Relaxed crystal structures

CuNi3O6 (P1), relaxed in r2SCAN:
{"group": "P1", "cell": {"a": 4.9, "b": 4.894, "c": 5.122, "alpha": 90.2, "beta": 104.52, "gamma": 119.62}, "sites": [["Cu", "1a", 0, 0, 0], ["Ni", "1a", 0.502, 0.4991, 0.4978], ["Ni", "1a", 0.1624, 0.8241, 0.5088], ["Ni", "1a", 0.8299, 0.1654, 0.4871], ["O", "1a", 0.105, 0.4654, 0.3108], ["O", "1a", 0.8921, 0.526, 0.688], ["O", "1a", 0.1985, 0.1712, 0.7113], ["O", "1a", 0.7724, 0.8266, 0.2704], ["O", "1a", 0.4088, 0.1221, 0.3037], ["O", "1a", 0.6048, 0.8748, 0.7002]]}
